Relaxed structures from a DFT study of CH3N(CH2)CH3 adsorbed on Cu(111)

They can include metastable forms and reference structures, such as a clean host or a free molecule. Learned potentials proposed many of the starting structures, and made any amorphous part.

A slab (C3Cu64H8N), relaxed in rev-vdW-DF2 with the first 32 atoms held:
76
Lattice="10.2041 0 0 -5.102 8.837 0 0 0 22.5" pbc="T T F"
Cu 1.276 0.736 6
Cu 3.826 0.736 6
Cu 6.378 0.736 6
Cu 8.929 0.736 6
Cu 0 2.946 6
Cu 2.551 2.946 6
Cu 5.102 2.946 6
Cu 7.653 2.946 6
Cu -1.276 5.155 6
Cu 1.275 5.155 6
Cu 3.826 5.155 6
Cu 6.378 5.155 6
Cu -2.551 7.364 6
Cu 0 7.364 6
Cu 2.551 7.364 6
Cu 5.102 7.364 6
Cu 0 0 8.083
Cu 2.551 0 8.083
Cu 5.102 0 8.083
Cu 7.653 0 8.083
Cu -1.276 2.209 8.083
Cu 1.275 2.209 8.083
Cu 3.826 2.209 8.083
Cu 6.378 2.209 8.083
Cu -2.551 4.418 8.083
Cu 0 4.418 8.083
Cu 2.551 4.418 8.083
Cu 5.102 4.418 8.083
Cu -3.827 6.628 8.083
Cu -1.276 6.628 8.083
Cu 1.276 6.628 8.083
Cu 3.826 6.628 8.083
Cu 2.515 1.5 10.138
Cu -1.3 3.7 10.138
Cu 1.242 3.7 10.139
Cu 3.786 3.699 10.135
Cu 6.343 3.7 10.137
Cu -0.028 5.908 10.139
Cu 5.068 5.907 10.14
Cu -3.853 8.128 10.14
Cu -1.305 8.125 10.139
Cu 3.802 8.124 10.139
Cu -0.063 1.48 10.184
Cu 5.093 1.483 10.178
Cu 7.615 1.474 10.196
Cu -2.58 5.911 10.15
Cu 2.519 5.93 10.161
Cu 1.252 8.14 10.185
Cu 1.242 0.763 12.203
Cu 3.756 0.765 12.193
Cu -0.038 2.975 12.203
Cu 2.501 2.976 12.211
Cu 5.043 3.003 12.184
Cu 7.628 3.015 12.155
Cu -1.306 5.184 12.215
Cu 1.241 5.184 12.206
Cu 3.791 5.174 12.203
Cu 6.343 5.183 12.21
Cu -2.582 7.389 12.212
Cu -0.055 7.37 12.171
Cu 2.549 7.382 12.219
Cu 5.108 7.367 12.172
Cu 8.886 0.715 12.323
Cu 6.272 0.801 12.352
C 8.061 0.019 14.105
N 6.751 0.656 14.394
H 2.904 7.785 14.37
H 7.607 2.588 14.507
H 8.865 0.448 14.731
H 0.635 7.659 14.686
C 6.919 1.946 15.082
H 5.949 2.455 15.16
C 0.764 8.626 15.195
H 4.881 0.266 15.291
H 7.343 1.789 16.093
H 1.197 8.455 16.2

A slab (C3Cu64H8N), relaxed in rev-vdW-DF2 with the first 32 atoms held:
76
Lattice="10.2041 0 0 -5.102 8.837 0 0 0 22.5" pbc="T T F"
Cu 1.276 0.736 6
Cu 3.826 0.736 6
Cu 6.378 0.736 6
Cu 8.929 0.736 6
Cu 0 2.946 6
Cu 2.551 2.946 6
Cu 5.102 2.946 6
Cu 7.653 2.946 6
Cu -1.276 5.155 6
Cu 1.275 5.155 6
Cu 3.826 5.155 6
Cu 6.378 5.155 6
Cu -2.551 7.364 6
Cu 0 7.364 6
Cu 2.551 7.364 6
Cu 5.102 7.364 6
Cu 0 0 8.083
Cu 2.551 0 8.083
Cu 5.102 0 8.083
Cu 7.653 0 8.083
Cu -1.276 2.209 8.083
Cu 1.275 2.209 8.083
Cu 3.826 2.209 8.083
Cu 6.378 2.209 8.083
Cu -2.551 4.418 8.083
Cu 0 4.418 8.083
Cu 2.551 4.418 8.083
Cu 5.102 4.418 8.083
Cu -3.827 6.628 8.083
Cu -1.276 6.628 8.083
Cu 1.276 6.628 8.083
Cu 3.826 6.628 8.083
Cu -0.032 1.49 10.135
Cu 2.523 1.496 10.149
Cu 5.074 1.487 10.141
Cu 1.249 3.708 10.134
Cu 3.797 3.706 10.135
Cu -2.576 5.912 10.143
Cu 2.516 5.91 10.142
Cu -3.859 8.119 10.14
Cu -1.301 8.118 10.145
Cu 1.249 8.114 10.138
Cu 3.79 8.113 10.136
Cu 7.621 1.516 10.176
Cu -1.324 3.705 10.189
Cu 6.368 3.698 10.181
Cu -0.06 5.898 10.185
Cu 5.088 5.902 10.159
Cu 6.328 0.735 12.196
Cu 8.906 0.728 12.183
Cu 1.243 0.761 12.208
Cu 3.789 0.767 12.215
Cu 0.01 2.957 12.154
Cu 2.52 2.976 12.211
Cu 5.037 2.961 12.168
Cu 1.237 5.176 12.204
Cu 3.792 5.18 12.205
Cu 6.346 5.209 12.223
Cu -2.587 7.437 12.177
Cu -0.033 7.397 12.204
Cu 2.511 7.378 12.211
Cu 5.06 7.396 12.205
Cu 7.619 2.896 12.341
Cu -1.361 5.202 12.318
C -2.376 4.816 14.103
N 7.725 3.365 14.388
H 6.88 5.308 14.383
H -0.377 3.145 14.507
H 5.629 3.405 14.676
H -1.589 5.295 14.714
H 8.883 1.766 15.14
C -1.279 2.861 15.075
C 6.529 3.024 15.181
H 6.446 1.931 15.259
H -1.21 3.296 16.092
H 6.596 3.468 16.192

A slab (C3Cu64H8N), relaxed in rev-vdW-DF2 with the first 32 atoms held:
76
Lattice="10.2041 0 0 -5.102 8.837 0 0 0 22.5" pbc="T T F"
Cu 1.276 0.736 6
Cu 3.826 0.736 6
Cu 6.378 0.736 6
Cu 8.929 0.736 6
Cu 0 2.946 6
Cu 2.551 2.946 6
Cu 5.102 2.946 6
Cu 7.653 2.946 6
Cu -1.276 5.155 6
Cu 1.275 5.155 6
Cu 3.826 5.155 6
Cu 6.378 5.155 6
Cu -2.551 7.364 6
Cu 0 7.364 6
Cu 2.551 7.364 6
Cu 5.102 7.364 6
Cu 0 0 8.083
Cu 2.551 0 8.083
Cu 5.102 0 8.083
Cu 7.653 0 8.083
Cu -1.276 2.209 8.083
Cu 1.275 2.209 8.083
Cu 3.826 2.209 8.083
Cu 6.378 2.209 8.083
Cu -2.551 4.418 8.083
Cu 0 4.418 8.083
Cu 2.551 4.418 8.083
Cu 5.102 4.418 8.083
Cu -3.827 6.628 8.083
Cu -1.276 6.628 8.083
Cu 1.276 6.628 8.083
Cu 3.826 6.628 8.083
Cu 2.521 1.493 10.146
Cu 5.067 1.494 10.148
Cu -1.307 3.702 10.149
Cu 1.246 3.7 10.144
Cu 6.343 3.701 10.145
Cu -3.858 8.115 10.145
Cu -1.308 8.119 10.149
Cu 1.242 8.115 10.146
Cu 3.795 8.117 10.145
Cu -0.031 1.492 10.15
Cu 7.62 1.491 10.151
Cu 3.793 3.72 10.172
Cu -2.587 5.91 10.15
Cu -0.029 5.911 10.15
Cu 2.537 5.9 10.173
Cu 5.052 5.9 10.172
Cu 1.238 0.756 12.213
Cu 3.787 0.755 12.212
Cu 6.34 0.756 12.211
Cu 8.892 0.761 12.216
Cu -0.041 2.966 12.21
Cu 2.506 2.957 12.194
Cu 5.07 2.96 12.196
Cu 7.619 2.967 12.209
Cu -1.314 5.177 12.216
Cu 1.231 5.173 12.197
Cu 6.346 5.175 12.199
Cu -2.589 7.387 12.215
Cu -0.039 7.386 12.214
Cu 2.511 7.4 12.192
Cu 5.07 7.399 12.19
Cu 3.788 5.179 12.445
H 2.441 2.887 14.477
H 5.113 2.905 14.465
C 3.769 5.425 14.614
H 2.852 6.008 14.73
H 4.682 6.014 14.731
C 2.559 3.489 15.419
C 4.988 3.494 15.415
N 3.772 4.264 15.363
H 1.685 4.147 15.505
H 5.859 4.154 15.512
H 2.592 2.791 16.266
H 4.954 2.785 16.253
